Relaxed point defects in LaHfPt (I4/mmm)

Each is one defect in a periodic cell, named by the atoms that it adds and removes. Nearby atoms may have rearranged, and its site needn't be the most stable one. Unless it was free, the lattice is the bulk crystal's, which may come from another functional.

One La vacancy (Hf18La17Pt18), relaxed in r2SCAN:
53
Lattice="6.8921 6.8921 7.1474 6.8921 -6.8921 7.1474 27.5686 0 14.2947" pbc="T T T"
La 4.677 0 4.516
Pt 6.892 -2.255 5.637
Pt 6.892 2.255 5.637
Hf 6.892 -4.581 7.021
Hf 11.521 0 7.002
Hf 6.892 4.581 7.021
Hf 9.185 -2.303 7.243
Hf 9.185 2.303 7.243
Pt 11.539 -2.245 8.659
Pt 11.539 2.245 8.659
La 13.784 0 9.732
La 13.784 -4.517 9.829
La 18.301 0 9.829
La 13.784 4.517 9.829
La 11.385 -2.399 11.589
La 16.183 -2.399 11.589
La 11.385 2.399 11.589
La 16.183 2.399 11.589
Pt 13.784 0 12.649
Pt 18.287 -4.503 12.755
Pt 18.421 0 12.784
Pt 22.932 0 12.784
Pt 18.287 4.503 12.755
Hf 20.676 -4.628 14.15
Hf 20.676 4.628 14.15
Hf 16.096 0 14.169
Hf 25.257 0 14.169
Hf 18.373 -2.292 14.391
Hf 22.979 -2.292 14.391
Hf 20.676 0 14.39
Hf 18.373 2.292 14.391
Hf 22.979 2.292 14.391
Pt 27.569 0 15.686
Pt 22.922 -4.647 15.806
Pt 22.922 4.647 15.806
Pt 18.322 0 15.89
Pt 23.031 0 15.89
La 25.518 -2.05 17.012
La 29.619 -2.05 17.012
La 25.518 2.05 17.012
La 29.619 2.05 17.012
La 27.569 -4.677 18.811
La 22.892 0 18.811
La 27.569 4.677 18.811
Pt 29.958 -2.389 19.903
Pt 29.958 2.389 19.903
Hf 29.832 0 21.297
Hf 32.168 -2.303 21.538
Hf 34.461 0 21.537
Hf 32.168 2.303 21.538
Pt 34.461 -2.355 23.038
Pt 34.461 2.355 23.038
La 36.836 0 24.124
